Relaxed structures: P4/nmm LiOH(001) on Fd-3m Si(100)

5 cells of LiOH(001) on 4 of Si(100), with [2-10] along [011]; the film is strained by −2.0% and −2.0% in the plane and +1.8% along its normal. The learned potential PET-MAD placed the film on the substrate, for up to three pairs of terminations. DFT then relaxed up to 6 Å on each side of the interface, with the rest of the substrate held and the rest of the film rigid, and the same atoms of each slab alone.

The strained slab of P4/nmm LiOH(001) alone (50 H, 50 Li and 50 O atoms), relaxed in r2SCAN+rVV10:
150
Lattice="7.6806 0 0 0 7.6806 0 0 0 33.6" pbc="T T F"
H 1.521 0.772 6.659
H 4.607 2.308 6.659
H 7.666 3.847 6.661
H 3.05 5.385 6.659
H 6.13 6.924 6.66
O 1.521 0.779 7.615
O 4.596 2.315 7.615
O 7.666 3.852 7.617
O 3.056 5.389 7.615
O 6.13 6.925 7.616
Li 7.665 0.012 8.484
Li 5.363 0.78 8.486
Li 3.058 1.548 8.48
Li 0.754 2.316 8.482
Li 6.13 3.084 8.487
Li 3.826 3.852 8.478
Li 1.521 4.62 8.486
Li 6.897 5.389 8.482
Li 4.592 6.157 8.482
Li 2.289 6.925 8.483
O 3.828 0.012 9.354
O 6.902 1.548 9.357
O 2.294 3.083 9.353
O 5.363 4.622 9.354
O 0.755 6.157 9.356
H 3.811 0.007 10.313
H 6.889 1.543 10.317
H 2.281 3.077 10.313
H 5.345 4.618 10.313
H 0.74 6.152 10.316
H 1.511 0.782 10.811
H 4.583 2.318 10.811
H 7.656 3.855 10.811
H 3.046 5.39 10.811
H 6.119 6.927 10.811
O 1.521 0.784 11.771
O 4.593 2.32 11.771
O 7.665 3.856 11.771
O 3.057 5.392 11.771
O 6.129 6.928 11.771
Li 7.664 0.016 12.642
Li 5.359 0.783 12.64
Li 3.056 1.552 12.642
Li 0.751 2.319 12.64
Li 6.128 3.088 12.642
Li 3.823 3.855 12.64
Li 1.52 4.624 12.642
Li 6.896 5.391 12.64
Li 4.592 6.16 12.642
Li 2.287 6.928 12.64
O 3.823 0.016 13.512
O 6.895 1.552 13.512
O 2.287 3.088 13.512
O 5.359 4.624 13.512
O 0.751 6.16 13.512
H 3.824 0.018 14.476
H 6.896 1.554 14.476
H 2.288 3.09 14.476
H 5.36 4.626 14.476
H 0.752 6.162 14.476
H 1.521 0.785 14.966
H 4.594 2.321 14.966
H 7.666 3.857 14.966
H 3.058 5.393 14.966
H 6.13 6.929 14.966
O 1.521 0.784 15.93
O 4.593 2.32 15.93
O 7.665 3.856 15.93
O 3.057 5.392 15.93
O 6.129 6.928 15.93
Li 7.664 0.016 16.801
Li 5.359 0.783 16.799
Li 3.056 1.552 16.801
Li 0.751 2.319 16.799
Li 6.128 3.088 16.801
Li 3.823 3.855 16.799
Li 1.52 4.624 16.801
Li 6.896 5.391 16.799
Li 4.592 6.16 16.801
Li 2.287 6.928 16.799
O 3.823 0.016 17.671
O 6.895 1.552 17.671
O 2.287 3.088 17.671
O 5.359 4.624 17.671
O 0.751 6.16 17.671
H 3.824 0.018 18.635
H 6.896 1.554 18.635
H 2.288 3.09 18.635
H 5.36 4.626 18.635
H 0.752 6.162 18.635
H 1.521 0.785 19.125
H 4.594 2.321 19.125
H 7.666 3.857 19.125
H 3.058 5.393 19.125
H 6.13 6.929 19.125
O 1.521 0.784 20.088
O 4.593 2.32 20.088
O 7.665 3.856 20.088
O 3.057 5.392 20.088
O 6.129 6.928 20.088
Li 7.664 0.016 20.96
Li 5.359 0.783 20.958
Li 3.056 1.552 20.96
Li 0.751 2.319 20.958
Li 6.128 3.088 20.96
Li 3.823 3.855 20.958
Li 1.52 4.624 20.96
Li 6.896 5.391 20.958
Li 4.592 6.16 20.96
Li 2.287 6.928 20.958
O 3.823 0.016 21.83
O 6.895 1.552 21.83
O 2.287 3.088 21.83
O 5.359 4.624 21.83
O 0.751 6.16 21.83
H 3.817 0.014 22.79
H 6.889 1.55 22.79
H 2.281 3.086 22.79
H 5.353 4.622 22.79
H 0.745 6.158 22.79
H 1.518 0.779 23.287
H 4.59 2.315 23.287
H 7.662 3.851 23.287
H 3.054 5.387 23.287
H 6.126 6.923 23.287
O 1.53 0.784 24.247
O 4.602 2.32 24.247
O 7.675 3.856 24.247
O 3.066 5.392 24.247
O 6.138 6.928 24.247
Li 7.672 0.015 25.119
Li 5.367 0.783 25.118
Li 3.064 1.552 25.119
Li 0.758 2.319 25.118
Li 6.136 3.088 25.119
Li 3.831 3.855 25.118
Li 1.528 4.624 25.119
Li 6.903 5.391 25.118
Li 4.6 6.16 25.119
Li 2.295 6.928 25.118
O 3.832 0.015 25.986
O 6.904 1.551 25.986
O 2.296 3.087 25.986
O 5.368 4.623 25.986
O 0.76 6.16 25.986
H 3.831 0.01 26.941
H 6.904 1.546 26.941
H 2.295 3.082 26.941
H 5.368 4.618 26.941
H 0.759 6.154 26.941
